Relaxed structures from a DFT study of Mg on Si's site in Si3N4 (P63/m)

They can include metastable forms, forms that only their symmetry keeps from distorting, and reference structures, such as a clean host or a free molecule. Many lattices were held, and may come from another functional. Learned potentials proposed many of the starting structures, and made any amorphous part.

A supercell with the defect (1 Mg, 48 N and 35 Si atoms, net moment 2 μB), relaxed in HSE06:
84
Lattice="3.8027 -6.5865 -5.8122 3.8027 6.5865 -5.8122 7.6055 0 5.8122" pbc="T T T"
N 6.196 -1.978 -9.41
N 10.003 -0.198 -9.431
N 6.601 2.166 -9.435
N 8.508 -2.135 -7.984
Si 5.387 -1.524 -7.972
Si 9.895 -1.141 -7.991
N 5.235 0.194 -7.977
Si 7.396 2.678 -7.984
Si 7.773 -2.679 -6.53
N 6.197 -1.988 -6.517
N 9.995 -0.199 -6.549
Si 5.2 1.145 -6.536
Si 9.809 1.531 -6.534
N 6.605 2.17 -6.53
N 11.409 -2.198 -5.179
N 5.17 -4.627 -5.084
Si 3.597 -3.905 -5.071
N 3.813 -2.196 -5.07
N 8.616 -2.169 -5.097
Si 5.387 -1.517 -5.079
Si 13.036 -1.522 -5.078
Si 10.024 -1.154 -5.097
N 5.2 0.199 -5.088
N 12.808 0.212 -5.073
N 8.979 1.953 -5.082
Si 7.403 2.664 -5.075
Si 6.249 5.418 -5.064
N 4.897 4.359 -5.036
N 7.64 4.385 -5.006
N 7.585 -4.361 -3.665
N 10.4 -4.392 -3.653
Si 6.006 -5.057 -3.634
Si 7.808 -2.645 -3.638
N 6.228 -1.954 -3.638
N 2.394 -0.217 -3.633
N 10.005 -0.207 -3.644
Si 5.149 1.147 -3.646
Si 12.805 1.139 -3.613
Si 9.843 1.533 -3.636
N 6.584 2.118 -3.647
N 3.78 2.194 -3.636
N 11.439 2.173 -3.621
Si 3.973 3.911 -3.64
N 8.982 -6.202 -2.18
N 5.182 -4.612 -2.178
Si 11.196 -3.907 -2.183
N 3.807 -2.197 -2.159
N 8.628 -2.176 -2.192
N 11.399 -2.195 -2.192
Si 5.388 -1.509 -2.196
Si 2.414 -1.169 -2.175
Si 10.026 -1.148 -2.187
N 5.175 0.209 -2.193
N 8.987 1.981 -2.182
Si 7.361 2.57 -2.187
N 7.398 4.308 -2.182
Mg 9.258 4.973 -2.183
N 6.241 -1.934 -0.777
Si 8.98 -5.364 -0.664
N 7.585 -4.365 -0.703
N 10.404 -4.404 -0.719
Si 7.816 -2.645 -0.729
N 2.398 -0.223 -0.712
N 10.008 -0.199 -0.737
Si 5.147 1.141 -0.737
Si 2.195 1.501 -0.724
Si 9.844 1.534 -0.726
N 6.577 2.124 -0.724
N 3.781 2.193 -0.732
N 11.44 2.175 -0.727
Si 11.656 3.897 -0.687
N 10.144 4.56 -0.539
N 8.705 -2.226 0.689
Si 5.452 -1.516 0.711
Si 10.044 -1.155 0.715
N 5.175 0.214 0.718
N 8.977 1.945 0.722
Si 7.412 2.664 0.699
N 6.354 -2.013 1.992
Si 7.858 -2.691 2.146
Si 5.175 1.224 2.121
Si 9.803 1.503 2.18
N 8.645 -2.206 3.638
N 8.962 1.947 3.635

A supercell with the defect (1 Mg, 48 N and 35 Si atoms, net moment 2 μB), relaxed in PBEsol:
84
Lattice="3.8027 -6.5865 -5.8122 3.8027 6.5865 -5.8122 7.6055 0 5.8122" pbc="T T T"
N 6.205 -1.995 -9.408
N 9.986 -0.184 -9.437
N 6.585 2.174 -9.434
N 8.527 -2.123 -7.984
Si 5.393 -1.543 -7.969
Si 9.947 -1.14 -7.99
N 5.241 0.179 -7.984
Si 7.385 2.68 -7.985
Si 7.796 -2.677 -6.533
N 6.205 -2.004 -6.514
N 9.986 -0.181 -6.544
Si 5.196 1.127 -6.541
Si 9.814 1.546 -6.536
N 6.589 2.17 -6.533
N 11.407 -2.194 -5.157
N 5.157 -4.611 -5.085
Si 3.576 -3.898 -5.078
N 3.813 -2.188 -5.057
N 8.629 -2.165 -5.098
Si 5.398 -1.53 -5.075
Si 13.037 -1.532 -5.072
Si 10.023 -1.134 -5.099
N 5.2 0.188 -5.088
N 12.82 0.195 -5.086
N 8.97 1.968 -5.083
Si 7.386 2.665 -5.074
Si 6.252 5.44 -5.064
N 4.911 4.355 -5.043
N 7.637 4.388 -5.039
N 7.588 -4.364 -3.682
N 10.374 -4.381 -3.656
Si 6.006 -5.043 -3.638
Si 7.826 -2.66 -3.641
N 6.241 -1.964 -3.636
N 2.397 -0.197 -3.63
N 10.004 -0.192 -3.64
Si 5.145 1.139 -3.643
Si 12.809 1.118 -3.627
Si 9.831 1.548 -3.635
N 6.576 2.116 -3.644
N 3.783 2.197 -3.639
N 11.443 2.161 -3.621
Si 3.994 3.913 -3.635
N 8.977 -6.246 -2.18
N 5.178 -4.595 -2.18
Si 11.167 -3.912 -2.184
N 3.804 -2.192 -2.154
N 8.64 -2.175 -2.191
N 11.398 -2.194 -2.193
Si 5.398 -1.517 -2.197
Si 2.42 -1.148 -2.175
Si 10.031 -1.137 -2.185
N 5.167 0.199 -2.19
N 8.979 1.996 -2.183
Si 7.35 2.616 -2.183
N 7.415 4.316 -2.175
Mg 9.255 4.993 -2.181
N 6.253 -1.943 -0.777
Si 8.976 -5.412 -0.723
N 7.592 -4.363 -0.682
N 10.379 -4.385 -0.714
Si 7.833 -2.655 -0.727
N 2.391 -0.205 -0.713
N 10.009 -0.185 -0.735
Si 5.147 1.128 -0.726
Si 2.185 1.522 -0.724
Si 9.831 1.55 -0.728
N 6.568 2.119 -0.724
N 3.783 2.192 -0.734
N 11.441 2.165 -0.736
Si 11.674 3.88 -0.688
N 10.138 4.51 -0.537
N 8.714 -2.212 0.696
Si 5.452 -1.525 0.703
Si 10.053 -1.134 0.719
N 5.175 0.196 0.727
N 8.967 1.96 0.722
Si 7.386 2.662 0.704
N 6.34 -2.072 1.992
Si 7.876 -2.706 2.143
Si 5.166 1.173 2.176
Si 9.795 1.526 2.181
N 8.649 -2.199 3.635
N 8.952 1.964 3.634

A supercell with the defect (1 Mg, 48 N and 35 Si atoms, net moment 2 μB), relaxed in RPBE:
84
Lattice="3.8027 -6.5865 -5.8122 3.8027 6.5865 -5.8122 7.6055 0 5.8122" pbc="T T T"
N 6.204 -1.991 -9.409
N 9.983 -0.186 -9.437
N 6.59 2.171 -9.434
N 8.52 -2.12 -7.984
Si 5.392 -1.54 -7.969
Si 9.937 -1.139 -7.989
N 5.246 0.182 -7.984
Si 7.388 2.679 -7.984
Si 7.791 -2.676 -6.532
N 6.204 -2 -6.515
N 9.982 -0.184 -6.544
Si 5.199 1.129 -6.541
Si 9.814 1.543 -6.535
N 6.594 2.167 -6.532
N 11.407 -2.194 -5.164
N 5.156 -4.616 -5.085
Si 3.579 -3.9 -5.078
N 3.813 -2.188 -5.059
N 8.624 -2.162 -5.098
Si 5.398 -1.527 -5.075
Si 13.038 -1.528 -5.072
Si 10.02 -1.136 -5.099
N 5.204 0.19 -5.089
N 12.824 0.198 -5.086
N 8.971 1.963 -5.083
Si 7.39 2.663 -5.074
Si 6.25 5.438 -5.063
N 4.909 4.356 -5.043
N 7.639 4.388 -5.03
N 7.588 -4.363 -3.679
N 10.379 -4.384 -3.657
Si 6.006 -5.045 -3.637
Si 7.823 -2.659 -3.641
N 6.241 -1.958 -3.636
N 2.392 -0.2 -3.63
N 10 -0.194 -3.641
Si 5.146 1.139 -3.643
Si 12.812 1.121 -3.628
Si 9.832 1.545 -3.635
N 6.581 2.109 -3.645
N 3.783 2.197 -3.639
N 11.443 2.163 -3.621
Si 3.99 3.914 -3.635
N 8.981 -6.247 -2.18
N 5.178 -4.599 -2.179
Si 11.171 -3.913 -2.184
N 3.804 -2.192 -2.152
N 8.636 -2.173 -2.192
N 11.398 -2.194 -2.195
Si 5.397 -1.515 -2.197
Si 2.417 -1.149 -2.174
Si 10.029 -1.139 -2.186
N 5.169 0.2 -2.19
N 8.981 1.997 -2.183
Si 7.352 2.606 -2.183
N 7.411 4.313 -2.177
Mg 9.253 4.992 -2.181
N 6.254 -1.937 -0.777
Si 8.98 -5.411 -0.723
N 7.592 -4.364 -0.683
N 10.384 -4.389 -0.715
Si 7.832 -2.654 -0.728
N 2.388 -0.208 -0.712
N 10.004 -0.187 -0.736
Si 5.147 1.129 -0.726
Si 2.185 1.519 -0.724
Si 9.832 1.547 -0.728
N 6.573 2.113 -0.724
N 3.783 2.192 -0.734
N 11.441 2.167 -0.736
Si 11.672 3.883 -0.688
N 10.14 4.522 -0.539
N 8.711 -2.211 0.695
Si 5.454 -1.52 0.704
Si 10.051 -1.136 0.718
N 5.178 0.199 0.728
N 8.967 1.956 0.722
Si 7.389 2.66 0.704
N 6.343 -2.06 1.994
Si 7.874 -2.703 2.143
Si 5.169 1.176 2.177
Si 9.796 1.523 2.181
N 8.643 -2.195 3.635
N 8.951 1.958 3.634

A supercell with the defect (1 Mg, 96 N and 71 Si atoms, net moment 2 μB), relaxed in r2SCAN:
168
Lattice="0 -13.173 0 11.4082 -6.5865 0 -3.8027 6.5865 11.6245" pbc="T T T"
N 8.621 -15.334 0.724
Si 5.403 -14.687 0.717
Si 10.022 -14.318 0.726
N 5.193 -12.967 0.727
N 1.369 -11.207 0.734
N 8.983 -11.219 0.728
Si -0.211 -10.491 0.74
Si 7.405 -10.514 0.716
N -0.009 -8.774 0.748
N 4.814 -8.766 0.719
N 7.612 -8.784 0.666
Si 1.58 -8.108 0.743
Si 6.217 -7.743 0.715
N 1.428 -6.386 0.736
N 9.006 -6.371 0.736
N 5.176 -4.616 0.732
Si 3.595 -3.909 0.733
N 3.823 -2.196 0.73
Si 2.441 -1.162 0.74
Si 9.242 -8.101 0.752
N 1.093 -2.226 0.765
N 10.389 -17.58 2.19
Si 7.819 -15.842 2.175
N 6.237 -15.136 2.161
N 2.403 -13.378 2.19
N 10.007 -13.375 2.181
Si 5.181 -12.009 2.173
Si 2.211 -11.655 2.183
Si 9.821 -11.653 2.182
N 3.801 -10.971 2.175
N 6.588 -10.99 2.169
Si 4.011 -9.257 2.18
N 2.427 -8.56 2.187
N 10.041 -8.542 2.232
N 6.198 -6.796 2.169
Si 1.386 -5.427 2.181
Si 8.989 -5.431 2.185
Si 6.017 -5.067 2.178
N 0.002 -4.389 2.185
N 2.791 -4.412 2.186
N 7.606 -4.387 2.189
Si 0.215 -2.668 2.19
N 8.633 -15.348 3.621
Si 5.401 -14.68 3.607
Si 10.031 -14.328 3.63
N 5.209 -12.957 3.619
N 1.377 -11.207 3.636
N 8.98 -11.204 3.631
Si -0.208 -10.5 3.639
Si 7.398 -10.497 3.623
N 0.006 -8.781 3.639
N 4.825 -8.759 3.628
N 7.608 -8.778 3.611
Si 1.595 -8.102 3.637
Si 6.226 -7.739 3.626
N 1.414 -6.377 3.633
N 9.007 -6.373 3.646
N 5.18 -4.619 3.63
Si 3.598 -3.912 3.635
N 1.024 -2.176 3.65
N 3.807 -2.193 3.647
Si 2.422 -1.155 3.642
Si 9.201 -8.094 3.655
N 6.238 -1.955 5.031
Si 5.187 -12.017 5.08
Si 2.214 -11.655 5.088
N 3.805 -10.974 5.073
N 6.585 -10.988 5.072
Si 4.017 -9.258 5.081
N 2.436 -8.551 5.084
N -1.399 -6.79 5.081
N 6.201 -6.788 5.077
Si 1.38 -5.427 5.082
Si 8.989 -5.424 5.093
Si -1.592 -5.068 5.084
Si 6.019 -5.065 5.081
N -0.001 -4.388 5.086
N 2.787 -4.407 5.089
N 7.606 -4.385 5.087
Si 0.208 -2.672 5.093
Si 7.821 -2.665 5.078
N -1.378 -1.973 5.101
N 2.398 -0.21 5.098
N -1.012 2.172 5.089
N 8.699 -15.398 6.504
N 5.205 -12.958 6.528
N 1.375 -11.202 6.535
N 8.974 -11.207 6.532
Si -0.208 -10.496 6.539
Si 7.395 -10.49 6.525
N 0.022 -8.784 6.54
N 7.596 -8.773 6.516
N 4.817 -8.747 6.531
Si 1.601 -8.103 6.533
Si 9.185 -8.106 6.539
Si -1.361 -7.749 6.529
Si 6.218 -7.731 6.533
N 1.393 -6.383 6.528
N 9.029 -6.384 6.54
N 5.179 -4.633 6.534
Si 3.601 -3.928 6.543
Si 5.439 -1.514 6.512
N 1.011 -2.181 6.554
N 3.809 -2.198 6.596
Si 2.413 -1.157 6.553
N 6.321 -2.067 7.796
N 3.788 -10.951 7.946
Si 5.181 -11.988 7.99
N 6.585 -10.964 7.971
Si 4.009 -9.246 7.983
N 2.431 -8.534 7.991
N -1.415 -6.803 7.989
N 6.193 -6.787 7.99
Si 1.352 -5.444 7.982
Si -1.612 -5.08 7.99
Si 6.037 -5.052 7.987
N 2.781 -4.464 7.977
N -0.019 -4.397 7.989
N 7.64 -4.425 7.998
Si 0.169 -2.68 7.989
Si 7.848 -2.704 7.953
N -1.414 -1.994 7.987
N 2.364 -0.2 7.997
Si -2.396 1.136 7.998
Si 2.213 1.533 7.987
N -1.001 2.166 7.995
Si 7.378 -10.498 9.444
N -0.002 -8.782 9.446
N 4.817 -8.76 9.441
N 7.593 -8.781 9.445
Si 1.583 -8.101 9.439
Si -1.397 -7.754 9.446
Si 6.22 -7.737 9.442
N 1.38 -6.381 9.44
N -2.447 -4.63 9.445
N 5.186 -4.603 9.443
Si 3.563 -3.992 9.442
N 3.605 -2.274 9.443
N 0.905 -2.135 9.448
Mg 5.458 -1.566 9.445
Si 2.311 -1.141 9.446
N -2.358 0.186 9.449
N 5.179 0.36 9.444
N 1.386 1.983 9.445
Si -0.205 2.677 9.447
N -2.78 4.383 9.446
Si -2.224 -1.536 9.452
Si 5.18 -11.989 10.899
N 3.787 -10.951 10.941
N 6.585 -10.965 10.917
Si 4.008 -9.246 10.898
N 2.43 -8.533 10.887
N -1.416 -6.803 10.904
N 6.194 -6.787 10.894
Si 1.352 -5.443 10.898
Si -1.612 -5.08 10.9
Si 6.037 -5.053 10.899
N 2.781 -4.463 10.906
N -0.019 -4.396 10.898
N 7.64 -4.426 10.897
Si 0.169 -2.68 10.907
N -1.413 -1.994 10.916
N 2.364 -0.2 10.895
Si -2.396 1.135 10.9
Si 2.213 1.533 10.904
N -1.001 2.167 10.901
Si -3.56 3.882 10.939
N 6.323 -2.065 11.093
